Relaxed surfaces of Mo2WO6 (P21/c)

Miller indices refer to the conventional cell with roughly a = 16.8 Å, b = 4.9 Å, c = 5.6 Å, beta = 120.8°. A slab's termination, or an adsorbate's site, needn't be the most stable one. Unless it was free, the lattice is the bulk crystal's, which may come from another functional.

A (21-1) slab (32 Mo, 96 O and 16 W atoms), relaxed in r2SCAN with the first 58 atoms held:
144
Lattice="7.4666 0 0 2.096 14.4786 0 0 0 30.9502" pbc="T T F"
O 2.13 7.481 12.443
O 3.334 9.935 12.632
O 2.491 2.701 12.658
Mo 5.25 9.357 12.895
Mo 1.456 9.366 12.965
Mo 0.676 1.951 13.118
Mo 4.369 1.957 13.164
O 6.279 1.437 13.433
O 7.126 8.663 13.394
O 3.156 5.154 13.476
O 7.447 3.875 13.621
O 4.282 12.452 13.664
O 8.573 11.172 13.81
O 3.354 0.412 13.852
O 4.603 7.664 13.891
Mo 7.36 14.37 14.121
Mo 3.586 14.376 14.168
Mo 2.807 6.961 14.321
Mo 6.479 6.97 14.39
O 9.238 13.626 14.628
O 0.929 6.392 14.653
O 5.267 10.196 14.7
O 2.132 8.845 14.842
O 4.274 2.983 14.898
O 1.153 1.638 15.032
O 5.477 5.359 15.097
O 6.728 12.638 15.142
W 7.385 4.859 15.334
W 3.603 4.866 15.389
W 4.934 11.922 15.561
W 8.62 11.929 15.616
O 1.809 4.151 15.809
O 5.288 0.672 15.918
O 3.061 11.43 15.853
O 6.405 7.943 16.108
O 4.264 13.806 16.053
O 6.766 3.163 16.323
O 3.271 6.593 16.251
O 7.608 10.397 16.297
Mo 2.058 9.819 16.56
Mo 5.731 9.828 16.629
Mo 1.178 2.419 16.829
Mo 4.951 2.413 16.782
O 3.088 1.899 17.098
O 7.431 5.616 17.141
O 3.935 9.125 17.059
O 4.256 4.337 17.286
O 8.557 12.914 17.329
O 0.162 0.874 17.517
O 5.382 11.635 17.474
O 1.411 8.126 17.556
Mo 2.072 0.353 17.786
Mo 5.765 0.359 17.833
Mo 7.082 7.423 17.986
Mo 3.288 7.432 18.055
O 5.204 6.854 18.318
O 6.046 14.088 18.292
O 6.407 9.307 18.507
O 3.952 9.554 7.705
O 5.565 11.651 7.955
W 3.797 11.314 8.446
O 1.837 10.733 8.501
W 7.365 10.978 8.462
O 6.484 9.287 8.647
O 3.157 13.002 8.568
O 6.248 14.277 8.624
O 5.227 6.907 8.716
O 5.678 2.034 8.976
Mo 4.655 8.501 9.156
Mo 8.403 8.972 9.316
Mo 3.937 1.499 9.466
O 1.901 1.101 9.591
Mo 7.442 1.543 9.643
O 2.782 8.088 9.599
O 6.405 4.651 9.868
O 7.445 12.018 10.012
O 3.27 3.394 10.063
O 4.223 10.665 10.095
O 7.796 7.188 10.17
O 8.607 14.418 10.163
Mo 3.068 13.97 10.443
Mo 6.706 13.93 10.466
Mo 5.99 6.405 10.627
Mo 2.169 6.548 10.814
O 4.916 13.154 10.932
O 4.087 5.958 10.996
O 5.251 8.414 11.042
O 8.47 9.743 11.043
O 7.466 2.523 11.242
O 4.316 1.196 11.364
O 1.211 4.909 11.423
O 2.454 12.196 11.451
W 3.108 4.355 11.61
W 6.755 4.417 11.717
W 8.114 11.49 11.925
W 4.331 11.471 11.975
O 1.031 0.228 12.233
O 4.993 3.707 12.196
O 6.255 10.985 12.179
O 7.454 13.338 12.383
O 6.471 6.152 12.585
O 2.067 10.637 18.365
O 1.084 3.45 18.567
O 5.411 2.083 18.717
O 2.282 5.804 18.772
O 3.545 13.082 18.754
W 4.207 5.318 18.975
W 7.89 5.298 19.025
W 9.249 12.372 19.233
W 5.429 12.434 19.34
O 6.084 4.592 19.499
O 7.327 11.88 19.527
O 2.126 1.114 19.586
O 8.539 14.266 19.708
O 7.534 7.046 19.907
O 3.286 8.375 19.909
O 3.622 3.635 20.018
O 4.45 10.831 19.954
Mo 6.369 10.241 20.136
Mo 2.547 10.384 20.323
Mo 5.469 2.819 20.507
Mo 1.832 2.859 20.485
O 7.397 2.371 20.787
O 8.209 9.601 20.78
O 1.093 4.771 20.938
O 4.314 6.124 20.855
O 5.268 13.394 20.887
O 2.132 12.138 21.083
Mo 6.466 0.767 21.308
O 4.541 1.209 21.359
O 5.756 8.701 21.352
Mo 2.505 0.811 21.484
Mo 7.601 7.817 21.634
Mo 3.883 8.288 21.794
O 0.763 0.276 21.974
O 3.311 9.881 22.235
O 2.29 2.512 22.326
O 2.054 7.502 22.303
O 5.38 3.787 22.382
O 6.701 6.056 22.449
W 4.74 5.475 22.504
W 1.173 5.811 22.488
O 2.973 5.138 22.995
O 4.585 7.235 23.245

A (011) slab (32 Mo, 96 O and 16 W atoms), relaxed in r2SCAN with the first 60 atoms held:
144
Lattice="7.4666 0 0 1.0127 15.4094 0 0 0 29.1875" pbc="T T F"
W 3.11 1.32 12.788
W 6.795 1.3 12.84
O 1.202 1.872 12.818
Mo 0.975 6.437 12.782
Mo 4.648 6.411 12.847
O 6.525 7.07 12.826
Mo 2.503 11.583 12.845
Mo 6.277 11.599 12.802
O 4.367 12.185 12.813
O 5.001 0.471 12.869
O 4.121 2.992 12.918
Mo 5.998 3.651 12.897
O 0.328 4.474 12.853
O 2.851 5.589 12.891
O 1.977 8.19 12.927
W 3.851 8.762 12.904
O 5.645 9.591 12.876
O 8.155 10.705 12.893
O 7.292 13.286 12.931
Mo 1.689 13.889 12.899
Mo 5.382 13.872 12.942
O 3.504 14.767 12.851
Mo 2.204 3.626 12.962
W 7.536 8.742 12.956
O 3.18 10.185 14.232
O 5.324 5.061 14.251
O 8.46 15.342 14.257
O 6.463 2.41 14.419
O 2.166 12.703 14.434
O 4.298 7.599 14.45
O 3.156 1.127 14.737
O 0.992 6.316 14.768
O 6.301 11.432 14.753
O 2.13 3.665 14.936
O 7.473 8.793 14.931
O 5.287 13.95 14.955
Mo 5.25 5.1 16.226
Mo 3.085 10.263 16.245
W 8.397 15.393 16.232
O 5.477 0.535 16.261
Mo 2.807 2.314 16.34
O 4.603 3.137 16.296
O 7.126 4.252 16.334
Mo 1.456 5.074 16.291
O 3.334 5.733 16.27
W 0.66 7.425 16.347
O 2.453 8.254 16.319
O 4.963 9.368 16.337
Mo 6.778 10.246 16.289
O 1.175 10.849 16.256
Mo 5.964 12.552 16.342
O 7.779 13.43 16.294
O 2.822 14.544 16.312
W 4.616 15.373 16.283
O 0.929 1.656 16.361
Mo 6.479 2.289 16.405
O 6.252 6.853 16.37
W 4.345 7.405 16.399
O 4.1 11.95 16.375
Mo 2.19 12.536 16.386
O 6.308 2.694 7.462
O 1.025 6.371 7.738
O 5.198 14.053 7.807
O 2.045 3.779 8.041
O 7.24 9.286 8.097
O 3.181 1.229 8.22
W 6.286 2.665 9.167
Mo 0.517 7.41 9.203
O 2.278 8.437 9.243
O 3.841 11.962 9.246
Mo 5.621 13.024 9.248
O 7.552 13.508 9.161
W 2.5 2.553 9.257
Mo 1.545 5.311 9.295
O 3.492 5.926 9.313
O 6.047 6.865 9.305
O 5.731 0.657 9.35
O 0.698 1.721 9.353
O 4.379 3.227 9.38
O 7.2 4.417 9.444
Mo 4.207 7.835 9.435
O 1.397 10.964 9.411
O 2.995 14.63 9.432
Mo 4.875 15.226 9.42
Mo 1.969 12.968 9.45
Mo 5.309 4.982 9.61
W 3.25 10.082 9.625
Mo 1.075 15.209 9.607
O 5.191 9.639 9.65
W 7.072 10.131 9.664
O 6.439 11.612 10.677
O 3.187 1.224 10.826
O 2.152 3.717 10.758
O 1.034 6.435 10.85
O 7.54 8.859 10.901
O 5.373 14.003 10.96
O 6.371 2.442 11.305
O 4.212 7.668 11.314
O 2.052 12.77 11.304
O 5.3 5.023 11.472
O 3.19 10.101 11.477
O 1.012 15.249 11.491
O 2.155 3.703 17.715
O 7.455 8.886 17.697
O 5.277 14.034 17.71
O 3.242 1.057 17.873
O 1.083 6.284 17.883
O 6.415 11.365 17.883
O 3.094 10.132 18.227
O 6.42 2.291 18.337
O 8.393 15.276 18.286
O 5.302 5.009 18.43
O 4.267 7.502 18.361
O 2.028 12.523 18.511
W 1.395 14.004 19.524
O 3.276 14.496 19.537
Mo 2.146 3.744 19.577
Mo 7.391 8.926 19.58
W 5.217 14.053 19.562
O 7.72 4.308 19.743
Mo 6.498 11.167 19.737
Mo 3.247 0.89 19.752
O 3.075 5.499 19.808
O 6.756 7.005 19.835
O 1.724 8.068 19.837
Mo 3.592 8.909 19.768
O 5.472 9.505 19.755
O 7.07 13.171 19.777
O 5.176 0.288 19.944
O 1.407 1.861 19.883
O 3.962 2.8 19.875
Mo 5.909 3.415 19.892
W 4.955 6.172 19.93
Mo 2.846 11.111 19.94
O 4.625 12.173 19.941
Mo 6.938 1.316 19.984
W 1.169 6.061 20.021
O 0.915 10.627 20.026
O 4.273 7.497 20.968
O 5.409 4.946 21.146
O 1.227 14.849 21.09
O 6.43 2.355 21.449
O 3.269 10.082 21.381
O 1.147 6.031 21.726

A (11-1) slab (32 Mo, 96 O and 16 W atoms), relaxed in r2SCAN with the first 59 atoms held:
144
Lattice="7.4666 0 0 5.2876 14.4878 0 0 0 31.2095" pbc="T T F"
O 8.642 12.979 12.631
Mo 6.778 12.401 12.806
Mo 10.552 12.407 12.759
O 6.463 4.345 12.852
O 2.13 5.687 13.056
O 4.963 11.56 13.061
O 7.447 1.9 13.283
O 9.92 10.474 13.308
O 3.156 3.175 13.466
W 8.126 9.675 13.533
W 4.345 9.668 13.588
O 6.252 9.125 13.691
O 3.334 8.013 13.859
Mo 5.25 7.388 13.967
Mo 8.923 7.378 14.037
O 6.441 13.867 14.082
O 4.274 0.714 14.292
O 7.126 6.59 14.275
O 4.603 5.498 14.503
O 7.455 11.373 14.485
Mo 2.807 4.709 14.741
O 10.576 12.708 14.695
Mo 6.479 4.7 14.81
O 8.396 4.074 14.918
O 5.477 2.962 15.087
W 3.603 2.412 15.244
W 7.385 2.42 15.189
O 8.573 8.913 15.311
O 1.809 1.614 15.469
O 4.282 10.187 15.494
O 6.766 0.528 15.716
O 9.599 6.4 15.721
O 5.267 7.743 15.925
Mo 6.465 14.168 16.018
Mo 10.239 14.174 15.972
O 8.375 13.597 16.147
O 5.45 12.499 16.293
Mo 7.36 11.927 16.422
O 3.271 3.865 16.515
Mo 11.053 11.921 16.468
O 6.405 5.207 16.718
O 9.238 11.08 16.723
O 4.256 1.42 16.946
O 6.728 9.994 16.971
O 7.431 2.695 17.128
W 4.934 9.195 17.195
W 8.62 9.188 17.251
O 10.527 8.645 17.353
O 7.608 7.533 17.522
Mo 9.525 6.908 17.63
Mo 5.731 6.898 17.699
O 10.716 13.387 17.745
O 3.935 6.11 17.937
O 1.082 0.234 17.955
O 4.264 10.893 18.147
O 8.878 5.018 18.165
Mo 7.082 4.229 18.403
O 7.384 12.228 18.357
Mo 3.288 4.22 18.472
O 9.369 13.709 7.373
O 5.643 1.312 8.286
O 10.678 11.23 8.293
O 1.85 0.235 8.619
Mo 3.891 0.684 8.64
Mo 7.389 0.693 8.858
O 4.172 8.741 8.941
O 11.759 13.485 8.926
Mo 9.841 12.943 9.047
Mo 6.215 13.001 9.169
O 5.31 6.112 9.34
O 8.048 11.974 9.255
O 5.662 10.999 9.569
O 3.232 2.329 9.721
O 6.416 3.594 9.845
W 11.23 10.349 9.773
O 9.391 9.678 10.003
W 7.47 10.177 10.027
O 6.507 8.476 10.118
Mo 4.732 7.507 10.246
Mo 8.426 7.929 10.404
O 9.553 14.369 10.4
O 2.813 6.966 10.475
O 7.466 1.198 10.658
O 7.811 5.976 10.771
O 10.623 11.898 10.812
Mo 6.002 5.106 11.036
O 6.328 13.227 11.025
Mo 2.18 5.197 11.246
O 4.097 4.576 11.263
O 8.675 3.46 11.421
W 3.105 2.877 11.466
O 4.258 9.417 11.502
W 6.756 2.904 11.574
O 7.473 10.64 11.818
O 4.99 2.092 11.852
O 5.271 6.91 12.034
O 2.483 1.021 12.082
O 8.47 8.223 12.253
Mo 0.667 0.179 12.35
Mo 4.359 0.166 12.36
O 11.565 14.081 12.478
O 5.216 3.59 18.597
W 4.206 1.943 18.821
O 2.283 2.464 18.754
W 7.891 1.917 18.866
O 5.359 8.405 18.989
O 6.084 1.137 19.166
O 8.561 9.712 19.154
O 3.602 0.078 19.396
O 6.415 5.937 19.406
Mo 7.09 13.669 19.657
Mo 10.756 13.667 19.674
O 9.586 7.343 19.824
O 5.189 13.097 19.834
O 9.746 11.994 19.943
Mo 4.185 11.434 19.981
Mo 7.864 11.491 20.148
O 7.521 3.37 20.175
O 3.24 4.675 20.363
O 6.018 10.587 20.486
O 1.062 0.935 20.598
W 5.468 8.655 20.805
O 3.616 9.581 20.771
O 4.257 2.287 20.921
W 9.25 8.86 21.011
O 7.363 8.206 21.109
Mo 6.42 6.417 21.217
O 4.497 7.01 21.317
O 7.481 12.913 21.376
Mo 2.716 6.141 21.601
O 8.238 5.54 21.724
O 8.606 10.402 21.687
O 10.606 14.18 21.687
O 5.684 4.649 21.944
Mo 7.517 3.651 22.037
Mo 3.775 4.128 22.191
W 4.585 1.244 22.376
W 1.078 1.493 22.356
O 6.661 1.745 22.5
O 2.001 3.165 22.454
O 9.671 7.931 22.486
O 2.864 0.696 22.753
O 3.265 5.47 23.379
O 4.574 2.578 23.606

A (30-2) slab (40 Mo, 120 O and 20 W atoms), relaxed in r2SCAN with the first 72 atoms held:
180
Lattice="4.8816 0 0 0 28.7301 0 0 0 28.0685" pbc="T T F"
Mo 0.031 1.087 11.77
O 3.898 2.933 11.805
Mo 2.395 5.907 11.774
O 3.405 7.711 11.785
W 0.037 10.674 11.761
O 3.933 12.481 11.788
Mo 2.41 15.452 11.77
O 3.425 17.298 11.805
Mo 0.046 20.272 11.774
O 3.917 22.076 11.785
W 2.404 25.039 11.761
O 3.39 26.846 11.788
O 1.361 4.222 12.212
O 1.064 9.07 12.215
O 1.376 13.834 12.224
O 1.08 18.587 12.212
O 1.377 23.435 12.215
O 1.065 28.199 12.224
O 3.506 0.542 13.02
O 3.818 5.305 13.028
O 3.521 10.154 13.031
O 3.817 14.907 13.02
O 3.505 19.67 13.028
O 3.802 24.519 13.031
O 0.984 11.443 13.439
O 1.457 25.808 13.439
O 0.949 1.894 13.455
W 4.845 3.702 13.483
O 1.477 6.665 13.458
Mo 2.487 8.469 13.469
Mo 4.851 13.289 13.474
O 1.492 16.259 13.455
W 2.478 18.067 13.483
O 0.964 21.03 13.458
Mo 4.835 22.834 13.469
Mo 2.472 27.654 13.474
Mo 2.41 1.098 14.595
O 3.425 2.944 14.63
Mo 0.046 5.918 14.599
O 3.917 7.722 14.61
W 2.404 10.685 14.585
O 3.39 12.492 14.613
Mo 0.031 15.463 14.595
O 3.898 17.309 14.63
Mo 2.395 20.283 14.599
O 3.405 22.087 14.61
W 0.037 25.05 14.585
O 3.933 26.857 14.613
O 1.08 4.233 15.037
O 1.377 9.081 15.04
O 1.065 13.845 15.049
O 1.361 18.598 15.037
O 1.064 23.446 15.04
O 1.376 28.21 15.049
O 3.817 0.552 15.844
O 3.506 14.917 15.844
O 3.505 5.316 15.853
O 3.802 10.165 15.856
O 3.818 19.681 15.853
O 3.521 24.53 15.856
O 1.492 1.905 16.28
W 2.478 3.712 16.308
O 0.964 6.675 16.283
Mo 4.835 8.48 16.294
O 1.457 11.454 16.263
Mo 2.472 13.3 16.299
O 0.949 16.27 16.28
W 4.845 18.077 16.308
O 1.477 21.04 16.283
Mo 2.487 22.845 16.294
O 0.984 25.819 16.263
Mo 4.851 27.665 16.299
O 4.074 4.965 7.109
O 3.249 19.33 7.109
O 3.315 0.276 7.226
O 4.008 14.641 7.226
O 3.351 9.946 7.286
O 3.972 24.311 7.286
O 1.304 6.825 7.748
O 1.137 21.19 7.748
O 1.164 2.081 7.783
O 1.158 11.613 7.821
O 1.277 16.446 7.783
O 1.282 25.978 7.821
Mo 2.486 8.376 7.935
Mo 4.837 22.741 7.935
W 4.861 3.603 8.003
Mo 4.839 13.182 7.969
W 2.462 17.968 8.003
Mo 2.484 27.547 7.969
Mo 2.384 1.046 8.882
Mo 0.09 5.896 8.877
W 2.388 10.64 8.868
Mo 0.057 15.411 8.882
Mo 2.35 20.261 8.877
W 0.053 25.005 8.868
O 3.494 2.875 9.026
O 3.837 7.652 8.998
O 3.468 12.437 9.019
O 3.828 17.24 9.026
O 3.485 22.017 8.998
O 3.854 26.802 9.019
O 1.171 4.24 9.379
O 1.305 9.065 9.362
O 1.13 13.826 9.402
O 1.27 18.605 9.379
O 1.136 23.43 9.362
O 1.311 28.191 9.402
O 3.781 0.53 10.192
O 3.53 5.288 10.192
O 3.766 10.148 10.208
O 3.541 14.895 10.192
O 3.792 19.653 10.192
O 3.556 24.513 10.208
O 1.489 1.902 10.606
O 0.965 6.653 10.593
Mo 4.83 8.461 10.647
O 1.454 11.444 10.62
O 0.952 16.267 10.606
O 1.476 21.018 10.593
Mo 2.492 22.826 10.647
O 0.987 25.809 10.62
W 2.493 3.693 10.688
Mo 2.482 13.275 10.675
W 4.829 18.058 10.688
Mo 4.841 27.64 10.675
Mo 0.041 1.111 17.394
O 3.894 2.943 17.449
Mo 2.389 5.925 17.422
W 0.052 10.694 17.381
Mo 2.4 15.476 17.394
O 3.428 17.308 17.449
Mo 0.052 20.29 17.422
W 2.388 25.059 17.381
O 3.406 7.734 17.475
O 3.93 12.485 17.463
O 3.916 22.099 17.475
O 3.393 26.85 17.463
O 1.325 4.238 17.861
O 1.089 9.099 17.877
O 1.34 13.857 17.877
O 1.115 18.603 17.861
O 1.352 23.464 17.877
O 1.101 28.222 17.877
O 3.571 0.561 18.667
O 3.745 5.322 18.706
O 3.612 10.147 18.689
O 3.752 14.926 18.667
O 3.577 19.687 18.706
O 3.711 24.512 18.689
O 1.027 1.95 19.049
O 1.053 11.511 19.042
O 1.414 16.315 19.049
O 1.388 25.876 19.042
O 1.396 6.734 19.07
O 1.044 21.099 19.07
W 4.829 3.747 19.2
Mo 2.531 8.491 19.192
Mo 4.824 13.341 19.187
W 2.494 18.112 19.2
Mo 4.791 22.856 19.192
Mo 2.498 27.706 19.187
Mo 2.398 1.205 20.1
Mo 0.045 6.01 20.134
W 2.42 10.783 20.066
Mo 0.043 15.57 20.1
Mo 2.396 20.376 20.134
W 0.021 25.148 20.066
O 3.599 2.773 20.248
O 3.723 17.138 20.248
O 3.745 7.561 20.321
O 3.605 12.305 20.286
O 3.578 21.926 20.321
O 3.718 26.67 20.286
O 0.91 4.441 20.783
O 0.874 14.11 20.843
O 1.531 18.806 20.783
O 1.567 28.475 20.843
O 1.633 9.422 20.96
O 0.808 23.787 20.96
